Relaxed structures: Fm-3m NaF(100) on P21/m Zn3Mo2O9(101)

10 cells of NaF(100) on 1 of Zn3Mo2O9(101), with [01-3] along [010]; the film is strained by −1.4% and −4.5% in the plane and +1.2% along its normal. The learned potential PET-MAD placed the film on the substrate, for up to three pairs of terminations. DFT then relaxed up to 6 Å on each side of the interface, with the rest of the substrate held and the rest of the film rigid, and the same atoms of each slab alone.

The interface (80 F, 20 Mo, 80 Na, 90 O and 30 Zn atoms), relaxed in r2SCAN+rVV10:
300
Lattice="7.0909 0 0 0 13.7263 0 0 0 51.84" pbc="T T F"
O 3.315 4.448 6.701
O 0.233 4.451 6.701
O 1.769 7.979 6.913
Zn 5.32 4.207 7.05
O 5.32 2.349 7.538
Mo 1.774 4.28 7.601
O 0.238 10.192 7.921
O 3.307 10.189 7.922
Mo 1.771 9.203 8.077
O 1.774 2.662 8.294
Zn 5.316 9.909 8.32
O 1.77 12.913 8.338
O 5.315 5.265 8.649
Zn 0.1 12.199 8.748
Zn 3.441 12.197 8.744
O 5.323 8.091 8.751
O 1.775 5.406 8.958
O 5.316 11.692 9.017
Zn 1.773 0.92 9.142
Mo 5.317 1.601 9.14
O 3.887 0.571 9.286
O 6.75 0.574 9.288
Mo 5.319 6.621 9.734
O 1.77 8.428 9.667
O 5.315 2.841 10.382
Zn 1.773 6.646 10.471
O 3.884 6.517 10.768
O 6.753 6.511 10.767
O 0.324 11.649 10.788
O 3.221 11.648 10.788
Zn 5.315 11.471 10.979
O 1.773 1.427 11.082
O 5.319 9.645 11.701
Mo 1.772 11.468 11.802
O 0.34 3.694 12.187
O 3.205 3.694 12.187
Mo 1.773 2.65 12.334
Zn 5.318 3.384 12.256
O 1.773 6.431 12.44
O 1.773 9.859 12.477
O 5.318 12.623 12.517
Zn 0 5.763 12.814
Zn 3.545 5.763 12.814
O 1.773 12.63 13.112
O 5.318 1.668 13.151
O 5.318 5.096 13.188
Mo 5.318 8.877 13.294
O 3.886 7.832 13.442
O 6.751 7.832 13.442
Zn 1.773 8.143 13.373
Mo 5.318 0.05 13.841
O 1.773 1.869 13.915
O 5.318 10.116 14.54
Zn 1.773 0.066 14.666
O 0.341 5.211 14.93
O 3.205 5.211 14.93
O 3.886 13.545 14.872
O 6.75 13.545 14.872
Zn 5.318 4.964 15.136
O 1.773 8.64 15.261
O 5.318 3.161 15.886
Mo 1.773 4.98 15.96
Zn 5.318 10.614 16.429
O 0.34 10.924 16.36
O 3.205 10.924 16.36
Mo 1.773 9.879 16.507
O 1.773 13.661 16.614
O 1.773 3.362 16.65
O 5.318 6.127 16.69
Zn 0 12.993 16.987
Zn 3.545 12.993 16.987
O 1.773 6.133 17.285
O 5.318 8.898 17.325
O 5.318 12.326 17.361
Zn 1.773 1.646 17.546
Mo 5.318 2.381 17.468
O 3.886 1.336 17.615
O 6.751 1.336 17.615
Mo 5.318 7.28 18.015
O 1.773 9.099 18.088
O 5.318 3.62 18.714
Zn 1.773 7.296 18.839
O 3.886 7.049 19.045
O 6.75 7.049 19.045
O 0.341 12.441 19.103
O 3.205 12.441 19.103
Zn 5.318 12.194 19.309
O 1.773 2.144 19.434
O 5.318 10.39 20.06
Mo 1.773 12.21 20.134
O 0.34 4.427 20.533
O 3.205 4.427 20.533
Zn 5.318 4.117 20.602
Mo 1.773 3.383 20.68
O 1.773 7.164 20.787
O 1.773 10.592 20.823
O 5.318 13.356 20.863
Zn 0 6.497 21.16
Zn 3.545 6.497 21.16
O 5.318 2.401 21.498
O 5.318 5.829 21.534
O 1.773 13.363 21.458
Mo 5.318 9.61 21.641
Zn 1.773 8.876 21.719
O 3.895 8.549 21.77
O 6.77 8.59 21.833
Mo 5.341 0.794 22.173
O 1.786 2.605 22.266
O 5.229 10.922 22.797
Zn 1.829 0.806 23.035
O 3.917 0.563 23.226
O 6.799 0.621 23.181
O 3.141 5.476 23.181
O 0.304 5.553 23.293
Zn 5.287 5.373 23.43
O 1.861 9.418 23.61
O 5.279 3.538 24.136
Mo 1.764 5.39 24.288
O 0.411 11.799 24.435
O 5.118 6.884 24.601
Zn 5.333 11.434 24.697
Mo 1.725 10.683 24.816
O 3.223 11.636 24.881
O 1.843 0.577 25.015
Zn 7.053 0.061 25.173
O 5.652 9.627 25.227
Zn 3.692 0.044 25.276
O 1.768 3.924 25.283
O 1.852 6.755 25.377
O 5.388 13.069 25.682
Mo 5.358 3.056 25.836
Mo 5.296 8.042 25.909
O 6.808 2.008 26.118
Zn 1.817 2.191 26.142
O 3.901 2.063 26.263
O 1.43 9.967 26.411
O 5.417 4.52 26.714
Zn 1.655 8.058 26.77
O 3.772 8.158 26.806
O 6.715 7.612 26.869
F 1.692 1.531 28.049
Na 6.533 0.723 28.491
Na 5.209 11.709 28.743
Na 3.817 2.098 28.806
F 1.681 8.195 28.756
Na 0.953 10.374 28.77
F 0.26 12.468 28.806
Na 2.368 13.081 28.823
F 4.446 0.035 28.875
F 5.925 2.744 28.949
Na 0.913 3.491 28.947
F 3.086 11.017 28.937
F 3.052 4.083 28.992
Na 5.235 4.854 28.967
Na 3.855 8.959 28.987
F 5.953 9.664 28.99
F 0.305 5.534 29.119
Na 2.435 6.127 29.053
Na 6.567 7.542 29.106
F 4.482 6.865 29.213
Na 0.236 12.381 31.136
Na 4.527 0.03 31.16
F 6.66 0.721 31.187
F 3.744 2.063 31.201
Na 5.894 2.748 31.222
F 0.974 10.323 31.189
Na 3.092 11.038 31.207
F 5.215 11.71 31.221
F 2.36 13.107 31.157
F 0.954 3.423 31.254
Na 3.085 4.141 31.266
F 5.21 4.809 31.324
Na 0.242 5.503 31.335
F 2.367 6.209 31.335
Na 1.677 8.272 31.293
F 3.784 8.962 31.293
Na 5.924 9.659 31.255
Na 1.648 1.394 31.371
Na 4.51 6.888 31.383
F 6.654 7.594 31.352
F 4.494 0.031 33.541
Na 0.96 10.332 33.546
Na 5.215 11.703 33.542
F 0.254 12.386 33.536
Na 6.617 0.701 33.551
F 1.661 1.395 33.602
Na 3.794 2.083 33.566
F 5.916 2.759 33.568
Na 0.945 3.457 33.588
F 3.073 4.135 33.584
Na 5.205 4.822 33.599
F 0.243 5.514 33.615
Na 2.372 6.205 33.607
F 4.503 6.893 33.63
Na 6.636 7.586 33.612
F 1.673 8.274 33.597
Na 3.798 8.964 33.587
F 5.926 9.648 33.582
F 3.085 11.02 33.559
Na 2.376 13.063 33.551
Na 4.501 0.028 35.896
F 6.628 0.715 35.896
Na 1.665 1.401 35.896
F 3.792 2.087 35.896
Na 5.919 2.774 35.896
F 0.955 3.46 35.896
Na 3.083 4.146 35.896
F 5.21 4.833 35.896
Na 0.246 5.519 35.896
F 2.374 6.205 35.896
Na 4.501 6.892 35.896
F 6.628 7.578 35.896
Na 1.665 8.264 35.896
F 3.792 8.951 35.896
Na 5.919 9.637 35.896
F 0.955 10.323 35.896
Na 3.083 11.009 35.896
F 5.21 11.696 35.896
Na 0.246 12.382 35.896
F 2.374 13.069 35.896
F 4.501 0.028 38.196
Na 6.628 0.715 38.196
F 1.665 1.401 38.196
Na 3.792 2.087 38.196
F 5.919 2.774 38.196
Na 0.955 3.46 38.196
F 3.083 4.146 38.196
Na 5.21 4.833 38.196
F 0.246 5.519 38.196
Na 2.374 6.205 38.196
F 4.501 6.892 38.196
Na 6.628 7.578 38.196
F 1.665 8.264 38.196
Na 3.792 8.951 38.196
F 5.919 9.637 38.196
Na 0.955 10.323 38.196
F 3.083 11.009 38.196
Na 5.21 11.696 38.196
F 0.246 12.382 38.196
Na 2.374 13.069 38.196
Na 4.501 0.028 40.496
F 6.628 0.715 40.496
Na 1.665 1.401 40.496
F 3.792 2.087 40.496
Na 5.919 2.774 40.496
F 0.955 3.46 40.496
Na 3.083 4.146 40.496
F 5.21 4.833 40.496
Na 0.246 5.519 40.496
F 2.374 6.205 40.496
Na 4.501 6.892 40.496
F 6.628 7.578 40.496
Na 1.665 8.264 40.496
F 3.792 8.951 40.496
Na 5.919 9.637 40.496
F 0.955 10.323 40.496
Na 3.083 11.009 40.496
F 5.21 11.696 40.496
Na 0.246 12.382 40.496
F 2.374 13.069 40.496
F 4.508 0.033 42.805
Na 6.634 0.718 42.814
F 1.671 1.405 42.805
Na 3.798 2.091 42.814
F 5.926 2.778 42.805
Na 0.961 3.464 42.814
F 3.09 4.151 42.805
Na 5.216 4.836 42.814
F 0.253 5.523 42.805
Na 2.38 6.209 42.814
F 4.508 6.896 42.805
Na 6.634 7.581 42.814
F 1.671 8.269 42.805
Na 3.798 8.954 42.814
F 5.926 9.641 42.805
Na 0.961 10.327 42.814
F 3.09 11.014 42.805
Na 5.216 11.699 42.814
F 0.253 12.386 42.805
Na 2.38 13.072 42.814
Na 4.501 0.026 45.109
Na 1.664 1.399 45.109
Na 5.919 2.771 45.109
Na 3.082 4.144 45.109
Na 0.246 5.517 45.109
Na 4.501 6.889 45.109
Na 1.664 8.262 45.109
Na 5.919 9.634 45.109
Na 3.082 11.007 45.109
Na 0.246 12.38 45.109
F 6.629 0.713 45.15
F 3.792 2.086 45.15
F 0.956 3.459 45.15
F 5.21 4.831 45.15
F 2.374 6.204 45.15
F 6.629 7.576 45.15
F 3.792 8.949 45.15
F 0.956 10.322 45.15
F 5.21 11.694 45.15
F 2.374 13.067 45.15

The strained slab of Fm-3m NaF(100) alone (80 F and 80 Na atoms), relaxed in r2SCAN+rVV10:
160
Lattice="7.0909 0 0 0 13.7263 0 0 0 30.24" pbc="T T F"
F 4.5 0.028 7.027
Na 6.627 0.714 7.043
F 1.664 1.4 7.027
Na 3.79 2.087 7.044
F 5.918 2.773 7.027
Na 0.954 3.459 7.044
F 3.081 4.146 7.026
Na 5.208 4.832 7.041
F 0.245 5.518 7.027
Na 2.372 6.205 7.041
F 4.5 6.891 7.027
Na 6.627 7.577 7.048
F 1.664 8.264 7.028
Na 3.792 8.95 7.043
F 5.918 9.636 7.029
Na 0.954 10.322 7.042
F 3.082 11.008 7.026
Na 5.208 11.695 7.043
F 0.245 12.381 7.024
Na 2.372 13.067 7.041
Na 4.501 0.029 9.347
Na 1.664 1.401 9.349
Na 5.919 2.773 9.348
Na 3.082 4.147 9.348
Na 0.245 5.519 9.349
Na 4.5 6.891 9.35
Na 1.665 8.266 9.35
Na 3.083 11.009 9.348
Na 0.246 12.382 9.344
F 6.628 0.715 9.351
F 3.791 2.088 9.353
F 0.955 3.46 9.353
F 5.209 4.832 9.353
F 2.372 6.206 9.353
F 6.627 7.578 9.354
F 3.792 8.95 9.354
Na 5.918 9.637 9.352
F 0.955 10.324 9.353
F 5.21 11.696 9.352
F 2.373 13.068 9.351
F 4.501 0.029 11.666
Na 6.628 0.716 11.667
F 1.665 1.402 11.666
Na 3.792 2.087 11.667
F 5.919 2.774 11.666
Na 0.955 3.461 11.667
F 3.082 4.147 11.667
Na 5.209 4.832 11.666
F 0.246 5.519 11.667
Na 2.372 6.205 11.667
F 4.5 6.892 11.667
Na 6.627 7.577 11.668
F 1.664 8.265 11.667
Na 3.79 8.95 11.667
F 5.919 9.637 11.667
Na 0.955 10.325 11.666
F 3.083 11.01 11.666
Na 5.21 11.696 11.667
F 0.246 12.383 11.666
Na 2.373 13.069 11.665
Na 4.501 0.03 13.98
F 6.629 0.716 13.98
Na 1.665 1.402 13.98
F 3.792 2.089 13.98
Na 5.919 2.775 13.98
F 0.956 3.461 13.98
Na 3.083 4.148 13.98
F 5.21 4.834 13.98
Na 0.247 5.52 13.98
F 2.374 6.207 13.98
Na 4.501 6.893 13.98
F 6.629 7.579 13.98
Na 1.665 8.265 13.98
F 3.792 8.952 13.98
Na 5.919 9.638 13.98
F 0.956 10.324 13.98
Na 3.083 11.011 13.98
F 5.21 11.697 13.98
Na 0.247 12.383 13.98
F 2.374 13.07 13.98
F 4.501 0.03 16.28
Na 6.629 0.716 16.28
F 1.665 1.402 16.28
Na 3.792 2.089 16.28
F 5.919 2.775 16.28
Na 0.956 3.461 16.28
F 3.083 4.148 16.28
Na 5.21 4.834 16.28
F 0.247 5.52 16.28
Na 2.374 6.207 16.28
F 4.501 6.893 16.28
Na 6.629 7.579 16.28
F 1.665 8.265 16.28
Na 3.792 8.952 16.28
F 5.919 9.638 16.28
Na 0.956 10.324 16.28
F 3.083 11.011 16.28
Na 5.21 11.697 16.28
F 0.247 12.383 16.28
Na 2.374 13.07 16.28
Na 4.501 0.03 18.58
F 6.629 0.716 18.58
Na 1.665 1.402 18.58
F 3.792 2.089 18.58
Na 5.919 2.775 18.58
F 0.956 3.461 18.58
Na 3.083 4.148 18.58
F 5.21 4.834 18.58
Na 0.247 5.52 18.58
F 2.374 6.207 18.58
Na 4.501 6.893 18.58
F 6.629 7.579 18.58
Na 1.665 8.265 18.58
F 3.792 8.952 18.58
Na 5.919 9.638 18.58
F 0.956 10.324 18.58
Na 3.083 11.011 18.58
F 5.21 11.697 18.58
Na 0.247 12.383 18.58
F 2.374 13.07 18.58
F 4.508 0.034 20.889
Na 6.634 0.72 20.898
F 1.672 1.407 20.889
Na 3.798 2.092 20.898
F 5.926 2.779 20.889
Na 0.962 3.465 20.898
F 3.09 4.152 20.889
Na 5.216 4.837 20.898
F 0.254 5.525 20.889
Na 2.38 6.21 20.898
F 4.508 6.897 20.889
Na 6.634 7.583 20.898
F 1.672 8.27 20.889
Na 3.798 8.955 20.898
F 5.926 9.642 20.889
Na 0.962 10.328 20.898
F 3.09 11.015 20.889
Na 5.216 11.7 20.898
F 0.254 12.388 20.889
Na 2.38 13.073 20.898
Na 4.501 0.027 23.193
F 6.629 0.715 23.234
Na 1.665 1.4 23.193
F 3.793 2.087 23.234
Na 5.919 2.773 23.193
F 0.956 3.46 23.234
Na 3.083 4.145 23.193
F 5.211 4.832 23.234
Na 0.246 5.518 23.193
F 2.374 6.205 23.234
Na 4.501 6.891 23.193
F 6.629 7.578 23.234
Na 1.665 8.263 23.193
F 3.793 8.95 23.234
Na 5.919 9.636 23.193
F 0.956 10.323 23.234
Na 3.083 11.008 23.193
F 5.211 11.695 23.234
Na 0.246 12.381 23.193
F 2.374 13.068 23.234
